Relaxed structures from a DFT study of an adlayer of dmap on Cu(111)

They can include metastable forms and reference structures, such as a clean host or a free molecule. Learned potentials proposed many of the starting structures, and made any amorphous part.

A slab (C25Cu64H60N5O5), relaxed in rev-vdW-DF2 with the first 32 atoms held:
159
Lattice="10.2041 0 0 -5.102 8.837 0 0 0 27.5" pbc="T T F"
Cu 1.276 0.736 6
Cu 3.826 0.736 6
Cu 6.378 0.736 6
Cu 8.929 0.736 6
Cu 0 2.946 6
Cu 2.551 2.946 6
Cu 5.102 2.946 6
Cu 7.653 2.946 6
Cu -1.276 5.155 6
Cu 1.275 5.155 6
Cu 3.826 5.155 6
Cu 6.378 5.155 6
Cu -2.551 7.364 6
Cu 0 7.364 6
Cu 2.551 7.364 6
Cu 5.102 7.364 6
Cu 0 0 8.083
Cu 2.551 0 8.083
Cu 5.102 0 8.083
Cu 7.653 0 8.083
Cu -1.276 2.209 8.083
Cu 1.275 2.209 8.083
Cu 3.826 2.209 8.083
Cu 6.378 2.209 8.083
Cu -2.551 4.418 8.083
Cu 0 4.418 8.083
Cu 2.551 4.418 8.083
Cu 5.102 4.418 8.083
Cu -3.827 6.628 8.083
Cu -1.276 6.628 8.083
Cu 1.276 6.628 8.083
Cu 3.826 6.628 8.083
Cu 0.002 1.453 10.134
Cu -1.27 3.694 10.088
Cu 1.321 3.695 10.139
Cu 6.321 3.703 10.12
Cu -2.548 5.892 10.125
Cu 2.552 5.909 10.144
Cu -1.294 8.111 10.113
Cu 2.529 1.483 10.184
Cu 5.125 1.497 10.199
Cu 7.655 1.458 10.15
Cu 0.012 5.873 10.151
Cu 5.053 5.921 10.154
Cu -3.896 8.123 10.213
Cu 1.303 8.139 10.207
Cu 3.814 8.071 10.193
Cu 3.819 3.677 10.285
Cu 7.537 3.064 12.012
Cu 3.844 0.704 12.144
Cu 0.117 3.021 12.051
Cu 6.302 5.254 12.114
Cu -2.61 7.38 12.122
Cu -0.008 7.393 12.099
Cu 8.984 0.54 12.189
Cu -1.291 5.182 12.194
Cu 1.314 5.154 12.191
Cu 1.284 0.7 12.342
Cu 3.863 5.22 12.273
Cu 2.558 7.381 12.305
Cu 6.365 0.746 12.412
Cu 2.591 2.865 12.377
Cu 5.095 2.957 12.409
O -1.295 2.271 13.144
Cu 5.242 7.372 13.276
O 2.518 5.722 13.761
O 1.749 1.823 14.027
O 5.96 2.007 14.095
H -0.847 7.071 14.194
H 3.884 0.463 14.296
N -1.342 5.039 14.271
H -2.479 8.049 14.416
C 8.692 2.565 14.522
H 3.964 3.498 14.501
H 6.826 4.451 14.463
H 0.522 5.978 14.46
H -3.095 6.204 14.506
H 7.612 2.695 14.601
H 0.268 3.705 14.579
C -0.521 6.165 14.713
H 0.634 8.401 14.651
H 9.244 0.503 14.809
C -2.69 5.235 14.809
C -0.785 3.822 14.88
H 4.749 5.081 14.877
C 3.103 0.044 14.957
H 1.825 4.34 15.114
C 2.628 5.092 15.068
C 2.032 1.058 15.223
C 3.955 4.381 15.161
O 5.114 7.16 15.197
H 1.128 0.461 15.391
C 9.144 1.435 15.384
C 6.121 0.097 15.531
C 5.701 1.544 15.45
H 2.105 8.824 15.524
H 4.623 1.627 15.623
H -0.094 1.675 15.812
H -0.629 6.328 15.8
H -2.63 5.21 15.908
H 1.531 6.734 15.928
H -1.517 8.497 15.863
H -0.838 3.947 15.977
H 2.598 2.925 16.12
H 8.448 1.246 16.202
H 4.154 4.041 16.183
C 2.399 6.12 16.188
H 3.268 6.784 16.191
H 7.033 3.122 16.287
H -3.458 7.49 16.414
H 0.632 8.449 16.438
C 2.22 1.969 16.472
C 5.666 7.253 16.493
C 6.328 2.376 16.66
H 5.972 5.076 16.784
H 1.209 2.177 16.887
H 0.787 4.096 16.946
H 5.502 2.934 17.132
H 3.91 8.367 17.135
H 0.282 0.485 17.227
C 5.602 5.944 17.346
C 4.979 8.322 17.364
N 2.216 5.528 17.528
N 3.111 1.576 17.583
H 0.091 5.619 17.585
H 4.557 5.721 17.596
N 7.034 1.576 17.683
H -1.427 2.778 17.666
C 0.922 4.888 17.683
H -2.013 6.538 17.693
H -2.606 8.397 17.691
H 3.458 3.624 18.066
H 5.319 0.483 18.23
H -2.182 4.844 18.203
C 2.683 0.412 18.343
C 8.117 2.261 18.375
H 5.119 8.071 18.425
C 3.187 2.675 18.544
C -2.437 5.888 18.471
H 3.221 7.098 18.546
H 1.442 7.233 18.542
N 6.341 6.114 18.604
C 2.293 6.524 18.59
C 6.161 1.006 18.694
H 0.845 4.438 18.684
H 1.759 0.607 18.927
H 8.725 1.516 18.917
H 3.469 0.134 19.063
H 2.207 2.826 19.051
H 7.755 3 19.119
H 6.734 0.304 19.317
H 3.916 2.431 19.326
H 5.753 1.786 19.372
H -1.926 6.129 19.417
H 5.819 4.247 19.546
H 2.242 6.011 19.566
C 5.779 5.347 19.705
H 4.726 5.625 19.856
H 6.332 5.573 20.63

A slab (C25Cu64H60N5O5), relaxed in rev-vdW-DF2 with the first 32 atoms held:
159
Lattice="10.2041 0 0 -5.102 8.837 0 0 0 27.5" pbc="T T F"
Cu 1.276 0.736 6
Cu 3.826 0.736 6
Cu 6.378 0.736 6
Cu 8.929 0.736 6
Cu 0 2.946 6
Cu 2.551 2.946 6
Cu 5.102 2.946 6
Cu 7.653 2.946 6
Cu -1.276 5.155 6
Cu 1.275 5.155 6
Cu 3.826 5.155 6
Cu 6.378 5.155 6
Cu -2.551 7.364 6
Cu 0 7.364 6
Cu 2.551 7.364 6
Cu 5.102 7.364 6
Cu 0 0 8.083
Cu 2.551 0 8.083
Cu 5.102 0 8.083
Cu 7.653 0 8.083
Cu -1.276 2.209 8.083
Cu 1.275 2.209 8.083
Cu 3.826 2.209 8.083
Cu 6.378 2.209 8.083
Cu -2.551 4.418 8.083
Cu 0 4.418 8.083
Cu 2.551 4.418 8.083
Cu 5.102 4.418 8.083
Cu -3.827 6.628 8.083
Cu -1.276 6.628 8.083
Cu 1.276 6.628 8.083
Cu 3.826 6.628 8.083
Cu 0.004 1.442 10.132
Cu 7.656 1.447 10.148
Cu -1.269 3.683 10.088
Cu 1.321 3.684 10.139
Cu 6.324 3.692 10.121
Cu -2.546 5.882 10.125
Cu 2.553 5.897 10.144
Cu -1.293 8.101 10.113
Cu 2.53 1.472 10.184
Cu 5.125 1.487 10.199
Cu 0.013 5.862 10.151
Cu 5.054 5.911 10.158
Cu -3.894 8.113 10.215
Cu 1.302 8.13 10.207
Cu 3.814 8.059 10.183
Cu 3.821 3.667 10.282
Cu 7.54 3.044 12.013
Cu 3.848 0.684 12.144
Cu 0.12 2.999 12.052
Cu 6.306 5.233 12.114
Cu -2.606 7.358 12.123
Cu -0.006 7.371 12.1
Cu 8.991 0.509 12.183
Cu 1.316 5.133 12.193
Cu -1.287 5.158 12.195
Cu 1.288 0.676 12.344
Cu 3.866 5.197 12.276
Cu 2.559 7.356 12.295
Cu 6.369 0.722 12.41
Cu 2.593 2.844 12.372
Cu 5.098 2.935 12.405
O 8.911 2.236 13.138
Cu 5.243 7.338 13.274
O 2.523 5.672 13.767
O 1.759 1.775 14.031
O 5.966 1.956 14.092
H -0.837 7.02 14.203
H 3.892 0.407 14.289
N -1.337 4.989 14.272
H -2.472 7.994 14.405
C 8.697 2.515 14.519
H 3.966 3.433 14.494
H 6.831 4.397 14.459
H 0.528 5.923 14.469
H -3.094 6.151 14.504
H 7.617 2.64 14.602
H 0.271 3.655 14.584
H 0.648 8.343 14.632
C -0.516 6.112 14.72
H 9.257 0.454 14.792
C -2.687 5.182 14.807
C -0.783 3.771 14.881
H 4.753 5.014 14.87
C -1.991 8.824 14.949
H 1.83 4.274 15.106
C 2.633 5.028 15.067
C 2.041 1 15.22
C 3.96 4.315 15.155
O 5.113 7.097 15.192
H 1.137 0.402 15.386
C 9.155 1.381 15.374
C 5.712 1.481 15.444
C 6.136 0.034 15.514
H 2.12 8.76 15.505
H 4.635 1.559 15.621
H -0.083 1.621 15.801
H -0.626 6.271 15.808
H -2.63 5.155 15.906
H 1.535 6.663 15.942
H -1.509 8.435 15.853
H -0.839 3.895 15.978
H 2.604 2.862 16.133
H 8.461 1.183 16.19
H 4.162 3.972 16.176
C 2.404 6.047 16.195
H 3.272 6.711 16.202
H 7.042 3.057 16.289
H -3.458 7.426 16.408
H 0.648 8.379 16.419
C 2.23 1.901 16.477
C 5.666 7.189 16.488
C 6.338 2.306 16.658
H 5.972 5.01 16.774
H 1.219 2.101 16.896
H 0.794 4.016 16.94
H 5.512 2.861 17.135
H 3.908 8.299 17.132
H 0.279 0.42 17.22
C 5.604 5.877 17.338
C 4.978 8.256 17.359
N 2.223 5.445 17.531
N 3.124 1.499 17.583
H 0.098 5.535 17.591
H 4.56 5.653 17.59
N 7.047 1.501 17.676
H -1.416 2.706 17.667
C 0.93 4.803 17.682
H -2.008 6.461 17.684
H -2.595 8.321 17.677
H 3.474 3.544 18.077
H 5.337 0.397 18.214
H -2.185 4.766 18.189
C 2.695 0.331 18.335
C 8.127 2.186 18.373
H 5.121 8.005 18.42
C -2.434 5.811 18.461
C 3.203 2.593 18.55
N 6.345 6.043 18.596
C 2.301 6.433 18.6
H 3.224 7.015 18.552
H 1.443 7.136 18.563
C 6.177 0.919 18.682
H 0.854 4.345 18.68
H 1.772 0.522 18.921
H 8.734 1.439 18.913
H 3.482 0.047 19.052
H 2.224 2.741 19.061
H 7.761 2.921 19.119
H 6.753 0.215 19.299
H 3.933 2.343 19.33
H 5.766 1.692 19.367
H -1.921 6.046 19.407
H 5.82 4.175 19.532
H 2.261 5.914 19.572
C 5.783 5.274 19.695
H 4.731 5.555 19.85
H 6.339 5.495 20.62

A slab (C25Cu64H60N5O5), relaxed in rev-vdW-DF2 with the first 32 atoms held:
159
Lattice="10.2041 0 0 -5.102 8.837 0 0 0 27.5" pbc="T T F"
Cu 1.276 0.736 6
Cu 3.826 0.736 6
Cu 6.378 0.736 6
Cu 8.929 0.736 6
Cu 0 2.946 6
Cu 2.551 2.946 6
Cu 5.102 2.946 6
Cu 7.653 2.946 6
Cu -1.276 5.155 6
Cu 1.275 5.155 6
Cu 3.826 5.155 6
Cu 6.378 5.155 6
Cu -2.551 7.364 6
Cu 0 7.364 6
Cu 2.551 7.364 6
Cu 5.102 7.364 6
Cu 0 0 8.083
Cu 2.551 0 8.083
Cu 5.102 0 8.083
Cu 7.653 0 8.083
Cu -1.276 2.209 8.083
Cu 1.275 2.209 8.083
Cu 3.826 2.209 8.083
Cu 6.378 2.209 8.083
Cu -2.551 4.418 8.083
Cu 0 4.418 8.083
Cu 2.551 4.418 8.083
Cu 5.102 4.418 8.083
Cu -3.827 6.628 8.083
Cu -1.276 6.628 8.083
Cu 1.276 6.628 8.083
Cu 3.826 6.628 8.083
Cu -0.003 1.454 10.136
Cu -1.276 3.696 10.092
Cu 1.315 3.694 10.141
Cu 6.323 3.705 10.128
Cu -2.55 5.893 10.125
Cu 0.009 5.875 10.148
Cu 2.551 5.914 10.142
Cu 5.054 5.922 10.148
Cu -1.296 8.112 10.11
Cu 2.527 1.485 10.176
Cu 5.124 1.502 10.194
Cu 7.655 1.464 10.158
Cu -3.895 8.125 10.2
Cu 1.304 8.143 10.207
Cu 3.813 8.076 10.201
Cu 3.817 3.682 10.285
Cu 7.54 3.072 12.031
Cu 3.842 0.711 12.131
Cu 0.099 3.021 12.055
Cu 6.298 5.268 12.121
Cu -2.622 7.384 12.119
Cu -0.011 7.399 12.093
Cu 8.981 0.546 12.207
Cu -1.301 5.193 12.197
Cu 1.313 5.153 12.178
Cu 1.272 0.693 12.322
Cu 3.864 5.238 12.265
Cu 2.552 7.393 12.314
Cu 6.362 0.755 12.404
Cu 2.582 2.87 12.364
Cu 5.091 2.973 12.41
O -1.303 2.272 13.177
Cu 5.269 7.38 13.361
O 2.505 5.782 13.749
O 1.746 1.812 13.996
O 5.968 2.059 14.071
H 3.934 0.504 14.242
H -0.803 7.097 14.17
N -1.318 5.067 14.278
H -2.429 8.083 14.323
H 0.555 5.994 14.431
H 3.914 3.582 14.454
H 0.289 3.717 14.514
H 6.847 4.516 14.515
C 8.708 2.588 14.557
H -3.041 6.261 14.568
H 7.632 2.731 14.654
C -0.483 6.191 14.694
H 0.751 8.474 14.693
C 3.151 0.064 14.888
H 9.079 0.5 14.905
C -0.745 3.846 14.87
H 4.731 5.13 14.891
C -2.646 5.282 14.854
H 1.793 4.432 15.126
C 3.92 4.439 15.149
C 2.607 5.172 15.065
C 2.067 1.052 15.184
O 5.174 7.235 15.302
H 1.185 0.424 15.371
C 9.164 1.464 15.426
C 5.674 1.638 15.435
C 6.121 0.205 15.595
H 4.591 1.705 15.566
H 7.201 0.131 15.726
H 0 1.612 15.679
H -0.58 6.368 15.781
H -1.468 8.484 15.776
H 1.524 6.84 15.873
H 2.547 2.952 16.039
H -0.733 3.982 15.963
H -2.557 5.252 15.955
H 6.832 3.348 16.199
H 4.106 4.054 16.155
C 2.379 6.224 16.164
H 3.256 6.881 16.168
H 8.575 1.412 16.346
C 2.241 1.98 16.419
H 0.541 8.569 16.465
C 6.236 2.535 16.615
C 5.712 7.257 16.609
H -3.396 7.425 16.56
H 5.937 5.11 16.706
H 1.233 2.135 16.862
H 0.884 4.092 16.99
H 5.37 3.003 17.111
H 0.386 0.505 17.307
H 4.005 8.405 17.293
C 5.528 5.891 17.352
N 3.189 1.659 17.505
H -1.602 3.334 17.537
H 0.033 5.577 17.534
N 2.168 5.68 17.526
H 4.456 5.68 17.451
C 5.081 8.348 17.489
N 7.072 1.878 17.642
H -2.216 8.405 17.555
C 0.931 4.934 17.681
H 3.298 3.718 18.037
H -2.142 6.104 18.064
C 2.932 0.428 18.227
H 5.547 0.579 18.274
C 7.992 2.81 18.284
H 1.224 7.39 18.377
C 3.15 2.732 18.496
C 2.116 6.745 18.52
H 3.008 7.374 18.486
H 5.234 8.123 18.554
C 6.312 1.233 18.697
H 0.872 4.534 18.705
N 6.093 5.732 18.689
H 1.988 0.47 18.809
H 8.674 2.25 18.946
H 7.452 3.568 18.886
H 3.741 0.255 18.952
H 2.169 2.748 19.026
C -2.759 6.142 18.974
H 6.99 0.634 19.324
H 3.926 2.566 19.254
H 5.812 1.974 19.36
H -2.691 7.164 19.398
H 2.041 6.3 19.526
H 4.247 5.363 19.597
H -2.299 5.463 19.716
C 5.225 5.797 19.839
H 5.059 6.828 20.234
H 5.666 5.209 20.665

A slab (C25Cu64H60N5O5), relaxed in rev-vdW-DF2 with the first 32 atoms held:
159
Lattice="10.2041 0 0 -5.102 8.837 0 0 0 27.5" pbc="T T F"
Cu 1.276 0.736 6
Cu 3.826 0.736 6
Cu 6.378 0.736 6
Cu 8.929 0.736 6
Cu 0 2.946 6
Cu 2.551 2.946 6
Cu 5.102 2.946 6
Cu 7.653 2.946 6
Cu -1.276 5.155 6
Cu 1.275 5.155 6
Cu 3.826 5.155 6
Cu 6.378 5.155 6
Cu -2.551 7.364 6
Cu 0 7.364 6
Cu 2.551 7.364 6
Cu 5.102 7.364 6
Cu 0 0 8.083
Cu 2.551 0 8.083
Cu 5.102 0 8.083
Cu 7.653 0 8.083
Cu -1.276 2.209 8.083
Cu 1.275 2.209 8.083
Cu 3.826 2.209 8.083
Cu 6.378 2.209 8.083
Cu -2.551 4.418 8.083
Cu 0 4.418 8.083
Cu 2.551 4.418 8.083
Cu 5.102 4.418 8.083
Cu -3.827 6.628 8.083
Cu -1.276 6.628 8.083
Cu 1.276 6.628 8.083
Cu 3.826 6.628 8.083
Cu 1.258 3.666 10.129
Cu 3.83 3.685 10.143
Cu -0.028 5.876 10.12
Cu -3.84 8.132 10.145
Cu -1.272 8.117 10.122
Cu 1.248 8.127 10.094
Cu 3.809 8.146 10.145
Cu 2.561 1.444 10.214
Cu -0.024 1.477 10.217
Cu 5.112 1.48 10.192
Cu 7.641 1.481 10.221
Cu -1.292 3.675 10.168
Cu 6.375 3.669 10.169
Cu -2.576 5.874 10.163
Cu 2.55 5.9 10.159
Cu 5.095 5.886 10.158
Cu 2.525 2.959 12.139
Cu -0.015 7.291 12.091
Cu -2.556 7.364 12.119
Cu 2.478 7.382 12.117
Cu 5.095 7.388 12.117
Cu 5.098 2.925 12.179
Cu 1.235 5.148 12.174
Cu 3.709 5.241 12.244
Cu 3.925 0.661 12.25
Cu 1.277 0.782 12.3
Cu -0.026 3.018 12.252
Cu 7.685 3.022 12.276
Cu -1.28 5.173 12.318
Cu 6.414 5.186 12.264
Cu 8.904 0.829 12.372
O 7.093 0.208 13.043
O 4.957 4.461 13.566
O 0.151 0.646 13.943
N 4.381 0.334 14.286
H 0.312 7.347 14.342
H 3.74 2.326 14.37
H 2.273 0.113 14.463
C 6.915 0.06 14.453
H 0.628 3.273 14.504
H 2.602 6.926 14.525
H 5.486 2.098 14.636
Cu -1.827 4.149 14.595
H -3.367 5.983 14.563
H -1.867 7.431 14.63
H 5.267 6.819 14.712
H 3.819 8.211 14.713
C 4.492 1.686 14.837
C 0.428 8.373 14.755
H 7.086 1.048 14.925
H 2.02 2.219 14.858
C -1.909 8.507 14.856
C 5.171 4.691 14.976
C 2.809 7.903 14.995
C 5.888 6.007 15.122
C 0.116 1.321 15.234
C 1.027 2.516 15.207
H 5.819 3.882 15.349
H 1.083 5.227 15.283
H 3.243 5.527 15.343
H -0.919 1.679 15.369
H 3.268 3.787 15.471
O 7.555 2.777 15.717
C 3.832 4.687 15.729
H 4.319 1.672 15.93
O -1.374 5.557 15.855
H -4.299 8.245 15.923
H 0.327 8.275 15.855
H -1.889 8.625 15.952
H 2.75 7.789 16.085
H 1.133 2.992 16.186
H 6.148 6.209 16.166
C 0.975 5.498 16.343
C 0.433 0.321 16.392
H 1.181 6.567 16.449
C -0.426 5.203 16.824
H 9.68 0.059 16.895
H 1.712 4.959 16.937
H 5.863 1.493 17.054
C 7.583 2.757 17.134
H -0.499 4.119 17.058
N 3.973 4.742 17.171
H 4.451 6.783 17.19
H -2.819 4.887 17.295
H 7.36 0.58 17.375
N 1.421 0.697 17.418
H 3.256 2.78 17.435
H -2.806 7.601 17.411
H 8.634 2.642 17.48
C 6.797 1.508 17.629
H 5.882 3.999 17.577
C 6.962 3.993 17.762
C 4.041 6.012 17.846
H 0.534 2.54 17.975
C 3.432 3.698 18.012
H -0.268 6.978 18.045
C -3.227 8.331 18.116
C -0.6 5.937 18.186
H 3.047 6.356 18.205
C 0.859 1.592 18.419
H 2.471 3.996 18.483
H -1.659 5.973 18.498
H 4.389 1.266 18.701
H 4.701 5.933 18.731
H -4.051 7.833 18.675
H 4.143 3.468 18.828
H 7.114 4.017 18.849
H -2.447 8.598 18.843
H -0.012 1.125 18.929
N 6.438 1.542 19.041
H 0.145 8.596 19.099
H 1.618 1.821 19.183
N 0.231 5.305 19.224
C 5.195 0.844 19.313
H -0.976 3.593 19.291
H 1.491 6.951 19.576
H 7.86 0.079 19.707
H 8.375 1.784 19.817
C 7.509 1.117 19.919
C -0.499 4.301 19.976
C 0.873 6.235 20.133
H 4.923 0.964 20.375
H 0.191 3.746 20.63
H -1.3 4.747 20.613
H 1.534 5.678 20.817
H 0.148 6.81 20.755
H 7.173 1.158 20.966

A slab (Cu64), relaxed in rev-vdW-DF2 with the first 32 atoms held:
64
Lattice="10.2041 0 0 -5.102 8.837 0 0 0 27.5" pbc="T T F"
Cu 1.276 0.736 6
Cu 3.826 0.736 6
Cu 6.378 0.736 6
Cu 8.929 0.736 6
Cu 0 2.946 6
Cu 2.551 2.946 6
Cu 5.102 2.946 6
Cu 7.653 2.946 6
Cu -1.276 5.155 6
Cu 1.275 5.155 6
Cu 3.826 5.155 6
Cu 6.378 5.155 6
Cu -2.551 7.364 6
Cu 0 7.364 6
Cu 2.551 7.364 6
Cu 5.102 7.364 6
Cu 0 0 8.083
Cu 2.551 0 8.083
Cu 5.102 0 8.083
Cu 7.653 0 8.083
Cu -1.276 2.209 8.083
Cu 1.275 2.209 8.083
Cu 3.826 2.209 8.083
Cu 6.378 2.209 8.083
Cu -2.551 4.418 8.083
Cu 0 4.418 8.083
Cu 2.551 4.418 8.083
Cu 5.102 4.418 8.083
Cu -3.827 6.628 8.083
Cu -1.276 6.628 8.083
Cu 1.276 6.628 8.083
Cu 3.826 6.628 8.083
Cu -0.032 1.491 10.149
Cu 2.519 1.491 10.15
Cu 7.621 1.491 10.15
Cu -1.307 3.7 10.149
Cu 1.244 3.701 10.149
Cu 3.794 3.701 10.149
Cu 6.345 3.7 10.149
Cu -2.583 5.91 10.149
Cu -0.032 5.91 10.15
Cu 5.07 5.91 10.149
Cu -3.859 8.119 10.149
Cu 5.07 1.491 10.15
Cu 2.519 5.911 10.151
Cu -1.307 8.119 10.151
Cu 1.243 8.119 10.152
Cu 3.793 8.119 10.151
Cu 1.237 0.759 12.21
Cu 3.787 0.759 12.211
Cu 6.341 0.76 12.21
Cu 8.891 0.759 12.21
Cu -0.038 2.968 12.21
Cu 2.512 2.968 12.21
Cu 5.063 2.969 12.21
Cu 7.615 2.969 12.21
Cu -1.314 5.177 12.21
Cu 1.237 5.176 12.209
Cu 3.788 5.177 12.21
Cu 6.339 5.177 12.21
Cu -2.59 7.386 12.21
Cu -0.039 7.385 12.21
Cu 2.512 7.386 12.214
Cu 5.063 7.386 12.21
